Relaxed structures from a DFT study of the etch step (*Si)SiCl3 → *SiCl + SiCl2(g) (SiCl2 leaving; once the site has reacted with 2 HCl) on Si(100)-(2×1), with one H on each dimer atom

They can include metastable forms and reference structures, such as a clean host or a free molecule. Learned potentials proposed many of the starting structures, and made any amorphous part.

A slab (ClH25Si55), relaxed in r2SCAN+rVV10 with the first 32 atoms held:
81
Lattice="10.8715 0 0 0 10.8715 0 0 0 25" pbc="T T F"
H 0.806 0.806 6.005
H 6.239 0.804 6
H 1.912 1.912 6.005
H 7.35 1.914 6
H 3.524 3.524 6.005
H 8.957 3.522 6
H 4.63 4.63 6.005
H 10.068 4.632 6
H 0.804 6.239 6
H 6.242 6.242 6.005
H 7.348 7.348 6.005
H 1.914 7.35 6
H 3.522 8.957 6
H 8.959 8.959 6.005
H 4.632 10.068 6
H 10.066 10.066 6.005
Si 0 0 6.928
Si 5.436 0 6.928
Si 2.718 2.718 6.928
Si 8.154 2.718 6.928
Si 0 5.436 6.928
Si 5.436 5.436 6.928
Si 2.718 8.154 6.928
Si 8.154 8.154 6.928
Si 4.077 1.359 8.287
Si 9.513 1.359 8.287
Si 1.359 4.077 8.287
Si 6.795 4.077 8.287
Si 4.077 6.795 8.287
Si 9.513 6.795 8.287
Si 1.359 9.513 8.287
Si 6.795 9.513 8.287
Si 8.129 0.023 9.639
Si 5.448 2.693 9.649
Si 10.869 2.732 9.648
Si 8.171 5.414 9.623
Si 2.696 5.453 9.645
Si 0.03 8.117 9.638
Si 5.414 8.169 9.64
Si 2.728 0.016 9.665
Si 4.077 4.085 10.936
Si 6.806 6.787 10.913
Si 9.524 9.509 10.894
Si 1.393 1.431 11.01
Si 9.494 4.059 11.034
Si 6.781 1.349 11.079
Si 1.357 6.773 11.085
Si 4.065 9.513 11.054
Si 5.469 5.408 12.232
Si 8.157 8.161 12.216
Si 0.016 10.852 12.214
Si 2.758 2.835 12.398
Si 10.806 5.42 12.441
Si 8.164 2.705 12.451
Si 2.725 8.153 12.454
Si 5.413 10.851 12.467
Si 4.233 6.777 13.646
Si 9.533 1.198 13.674
Si 6.758 4.125 13.722
Si 9.422 6.867 13.703
Si 6.862 9.425 13.708
Si 1.284 9.559 13.709
Si 4.022 1.404 13.769
Si 1.179 3.956 13.819
H 3.515 5.821 14.51
Si 2.198 0.461 14.947
Si 0.402 2.06 14.942
Si 7.66 5.934 14.942
Si 5.972 7.648 14.935
Si 10.365 8.634 14.929
Si 8.641 10.317 14.929
Si 5.383 2.791 15.084
Cl 1.563 5.097 15.558
H 4.529 3.655 15.947
H 6.255 1.967 15.971
H 2.548 0.077 16.346
H 0.003 2.436 16.327
H 8.059 5.567 16.333
H 5.56 8.028 16.318
H 10.739 8.255 16.322
H 8.279 10.726 16.318
